Relaxed point defects in NbAlFe (Cmcm)

Each is one defect in a periodic cell, named by the atoms that it adds and removes. Nearby atoms may have rearranged, and its site needn't be the most stable one. Unless it was free, the lattice is the bulk crystal's, which may come from another functional.

One Nb vacancy (Al16Fe16Nb15, net moment 0.1 μB), relaxed in r2SCAN:
47
Lattice="-4.9053 0 8.2285 -4.9053 0 -8.2285 4.9053 -8.6592 0" pbc="T T T"
Fe -1.246 -7.942 -6.225
Fe -3.705 -3.646 -6.156
Al -4.905 -1.527 -6.207
Al -2.494 -5.866 -6.14
Nb 0 -5.762 -4.644
Nb -2.455 -1.439 -4.616
Al 0 -8.654 -4.141
Al -2.465 -4.326 -4.086
Nb -2.423 -7.217 -3.616
Nb -4.905 -2.872 -3.597
Al 0 -7.124 -2.054
Fe -1.198 -5.023 -2.051
Fe 1.198 -5.023 -2.051
Fe -6.139 -0.686 -2.056
Fe -3.672 -0.686 -2.056
Fe -1.272 -0.604 -2.061
Fe -3.707 -5.222 -2.013
Al -2.454 -2.787 -2.049
Nb -2.433 -7.218 -0.506
Nb 2.433 -7.218 -0.506
Nb -4.905 -2.92 -0.499
Nb 0 -2.885 -0.512
Al -2.432 -4.309 0.003
Al 2.432 -4.309 0.003
Al -4.905 -0.009 0.009
Nb 0 -5.786 0.521
Nb -7.358 -1.444 0.503
Nb -2.452 -1.444 0.503
Al -4.905 -5.733 0.588
Fe -3.659 -7.942 2.003
Fe -1.25 -7.976 2.074
Fe 1.25 -7.976 2.074
Al -2.411 -5.866 2.088
Fe -6.104 -3.656 2.07
Fe -3.707 -3.656 2.07
Fe -1.201 -3.646 2.073
Al -4.905 -1.538 2.078
Nb 0 -5.777 3.647
Nb -2.45 -1.439 3.612
Al -2.441 -4.326 4.142
Al 0 -8.604 4.161
Nb -2.483 -7.217 4.612
Nb -4.905 -2.881 4.625
Fe -1.199 -5.222 6.216
Al -2.451 -2.787 6.179
Fe -3.633 -0.604 6.168
Al 0 -8.619 8.162

One Fe vacancy (Al16Fe15Nb16, net moment 2.6 μB), relaxed in r2SCAN:
47
Lattice="-4.9053 0 8.2285 -4.9053 0 -8.2285 4.9053 -8.6592 0" pbc="T T T"
Fe -1.241 -7.953 -6.171
Al -2.51 -5.887 -6.171
Fe -3.664 -3.621 -6.171
Al -4.917 -1.532 -6.171
Nb -0.064 -5.814 -4.6
Nb -2.44 -1.455 -4.64
Al -2.47 -4.338 -4.101
Al -4.901 -0.004 -4.11
Nb -2.467 -7.22 -3.597
Nb -4.935 -2.896 -3.616
Fe 1.179 -5.019 -2.083
Fe -3.661 -0.672 -2.06
Fe -1.254 -0.693 -2.067
Al -0.026 -7.12 -2.043
Fe -3.726 -5.019 -2.031
Fe -1.238 -5.017 -2.02
Al -2.483 -2.787 -2.048
Fe -6.159 -0.693 -2.047
Nb -4.95 -2.873 -0.571
Nb -2.475 -7.199 -0.494
Nb 2.438 -7.22 -0.518
Nb -0.03 -2.896 -0.498
Al 2.436 -4.338 -0.013
Al -4.916 -0.024 0.021
Al -2.542 -4.263 0.062
Nb -4.969 -5.814 0.485
Nb -0.041 -5.771 0.515
Nb -7.345 -1.455 0.526
Nb -2.426 -1.385 0.477
Fe -3.659 -7.974 2.057
Fe -1.258 -7.998 2.057
Fe 1.254 -8.014 2.057
Al -2.489 -5.871 2.057
Fe -6.044 -3.733 2.057
Fe -1.138 -3.676 2.057
Al -4.768 -1.688 2.057
Nb -0.041 -5.771 3.599
Nb -2.426 -1.385 3.638
Al -2.542 -4.263 4.052
Al -4.916 -0.024 4.093
Nb -2.475 -7.199 4.608
Nb -4.95 -2.873 4.685
Fe -1.238 -5.017 6.134
Al -0.026 -7.12 6.157
Al -2.483 -2.787 6.162
Fe -3.661 -0.672 6.174
Al -4.901 -0.004 8.224

One Al vacancy (Al15Fe16Nb16, net moment 0.9 μB), relaxed in r2SCAN:
47
Lattice="-4.9053 0 8.2285 -4.9053 0 -8.2285 4.9053 -8.6592 0" pbc="T T T"
Al -2.45 -4.338 -8.221
Fe -1.23 -7.969 -6.171
Al -2.455 -5.875 -6.171
Fe -3.702 -3.632 -6.171
Al -4.905 -1.535 -6.171
Nb 0 -5.775 -4.627
Nb -2.474 -1.455 -4.62
Al -2.45 -4.338 -4.122
Al -4.905 0.001 -4.101
Nb -2.449 -7.218 -3.606
Nb -4.905 -2.881 -3.595
Fe -3.708 -5.012 -2.054
Fe -1.197 -5.012 -2.06
Fe 1.197 -5.012 -2.06
Al -2.453 -2.79 -2.057
Fe -1.25 -0.69 -2.074
Al 0 -7.128 -2.028
Fe -6.155 -0.69 -2.041
Fe -3.655 -0.69 -2.041
Nb -2.456 -7.218 -0.508
Nb 2.456 -7.218 -0.508
Nb -4.905 -2.899 -0.498
Nb 0 -2.881 -0.519
Al -2.455 -4.338 0.008
Al -4.905 -0.061 0.053
Nb -4.905 -5.775 0.513
Nb 0 -5.779 0.516
Nb -7.379 -1.455 0.506
Nb -2.432 -1.455 0.506
Fe -1.277 -8.053 2.057
Fe 1.277 -8.053 2.057
Fe -3.675 -7.969 2.057
Al -2.45 -5.875 2.057
Fe -1.203 -3.632 2.057
Fe -6.102 -3.465 2.057
Fe -3.708 -3.465 2.057
Nb 0 -5.779 3.599
Nb -2.432 -1.455 3.609
Al -2.455 -4.338 4.107
Al -4.905 -0.061 4.062
Nb -2.456 -7.218 4.622
Nb -4.905 -2.899 4.612
Al 0 -7.128 6.143
Fe -1.197 -5.012 6.174
Al -2.453 -2.79 6.171
Fe -3.655 -0.69 6.155
Al -4.905 0.001 8.215
